Relaxed structures: R-3m NaYS2(0001) on P-3m1 BaMg2As2(0001)

4 cells of NaYS2(0001) on 3 of BaMg2As2(0001), with [11-20] along [1-100]; the film is strained by −2.3% and −2.3% in the plane and +1.7% along its normal. The learned potential PET-MAD placed the film on the substrate, for up to three pairs of terminations. DFT then relaxed up to 6 Å on each side of the interface, with the rest of the substrate held and the rest of the film rigid, and the same atoms of each slab alone.

The interface (18 As, 9 Ba, 18 Mg, 12 Na, 24 S and 12 Y atoms), relaxed in r2SCAN+rVV10:
93
Lattice="0 7.7389 0 -6.702 -3.8694 0 0 0 56" pbc="T T F"
Mg -4.472 -2.578 6.998
Mg -2.239 1.292 6.998
Mg -0.004 5.161 6.998
As -2.237 -1.289 7.575
As -4.471 2.58 7.575
As -0.003 2.58 7.575
Ba -6.7 -3.865 9.772
Ba -4.466 0.005 9.772
Ba -2.232 3.874 9.772
As -4.468 -2.58 11.878
As -2.234 1.29 11.878
As 0 5.159 11.878
Mg -2.234 -1.29 12.677
Mg -4.468 2.58 12.677
Mg 0 2.58 12.677
Mg -4.468 -2.58 14.574
Mg -2.234 1.29 14.574
Mg 0 5.159 14.574
As -2.234 -1.29 15.372
As -4.468 2.58 15.372
As 0 2.58 15.372
Ba -4.468 0 17.49
Ba 0 0 17.49
Ba -2.234 3.869 17.49
As -4.468 -2.58 19.607
As -2.234 1.29 19.607
As 0 5.159 19.607
Mg -2.234 -1.29 20.406
Mg -4.468 2.58 20.406
Mg 0 2.58 20.406
Mg -4.468 -2.58 22.303
Mg -2.234 1.29 22.303
Mg 0 5.159 22.303
As -2.234 -1.29 23.101
As -4.468 2.58 23.101
As 0 2.58 23.101
Ba -4.527 0.023 25.197
Ba -2.226 3.82 25.2
Ba -6.645 3.895 25.214
As -2.224 1.353 27.335
As -4.425 5.098 27.367
As -0.024 5.105 27.397
Mg -2.253 -1.253 27.6
Mg -6.513 -1.338 28.326
Mg -4.571 2.523 28.262
Na -2.004 4.303 29.619
Na -1.901 0.489 29.931
S -0.656 2.429 31.083
S -4.154 0.46 31.212
S -4.141 4.248 31.198
S -0.793 6.232 31.223
Y -6.333 -3.442 32.723
Y -3.038 -1.507 32.73
Y -6.336 0.464 32.745
Y -3.011 2.373 32.742
S -5.258 -1.5 34.288
S -1.875 0.438 34.266
S -5.226 2.384 34.297
S -1.88 4.301 34.281
Na -4.117 0.437 36.069
Na -0.766 2.372 36.069
Na -4.117 4.307 36.069
Na -0.766 6.241 36.069
S -6.351 -3.432 37.851
S -3 -1.498 37.851
S -6.351 0.437 37.851
S -3 2.372 37.851
Y -5.233 -1.498 39.403
Y -1.882 0.437 39.403
Y -5.233 2.372 39.403
Y -1.882 4.307 39.403
S -4.117 0.437 40.954
S -0.766 2.372 40.954
S -4.117 4.306 40.954
S -0.766 6.241 40.954
Na -6.351 -3.432 42.736
Na -3 -1.497 42.736
Na -6.351 0.437 42.736
Na -3 2.372 42.736
S -5.216 -1.498 44.521
S -1.902 0.437 44.528
S -5.216 2.372 44.521
S -1.902 4.307 44.528
Y -4.137 0.434 46.093
Y -0.746 2.369 46.05
Y -4.137 4.303 46.093
Y -0.746 6.239 46.05
S -6.35 -3.433 47.6
S -2.997 -1.499 47.647
S -6.35 0.437 47.6
S -2.997 2.371 47.647
Na -1.855 0.435 49.029
Na -1.855 4.305 49.029

The strained slab of R-3m NaYS2(0001) alone (12 Na, 24 S and 12 Y atoms), relaxed in r2SCAN+rVV10:
48
Lattice="0 7.7389 0 -6.702 -3.8694 0 0 0 33.6" pbc="T T F"
Na -1.907 0.427 7.178
Na -1.906 4.3 7.177
S -4.114 0.431 8.606
S -0.763 2.365 8.557
S -4.112 4.302 8.604
S -0.761 6.233 8.559
Y -6.324 -3.44 10.107
Y -6.324 0.428 10.109
Y -3.012 -1.506 10.157
Y -3.014 2.363 10.154
S -5.246 -1.505 11.681
S -1.856 0.43 11.675
S -5.247 2.364 11.681
S -1.857 4.299 11.676
Na -4.11 0.431 13.463
Na -0.759 2.365 13.463
Na -4.11 4.3 13.463
Na -0.759 6.235 13.463
S -6.344 -3.439 15.245
S -2.993 -1.504 15.245
S -6.344 0.43 15.245
S -2.993 2.365 15.245
Y -5.226 -1.504 16.797
Y -1.875 0.43 16.797
Y -5.226 2.365 16.797
Y -1.875 4.3 16.797
S -4.11 0.43 18.349
S -0.759 2.365 18.349
S -4.11 4.3 18.349
S -0.759 6.234 18.349
Na -6.344 -3.439 20.131
Na -2.993 -1.504 20.131
Na -6.344 0.431 20.131
Na -2.993 2.365 20.131
S -5.209 -1.505 21.915
S -1.895 0.431 21.923
S -5.209 2.365 21.915
S -1.895 4.3 21.923
Y -0.739 2.362 23.445
Y -0.739 6.232 23.445
Y -4.13 0.427 23.488
Y -4.13 4.296 23.488
S -6.343 -3.439 24.994
S -2.99 -1.505 25.041
S -6.343 0.43 24.994
S -2.99 2.364 25.041
Na -1.848 0.429 26.423
Na -1.848 4.298 26.423
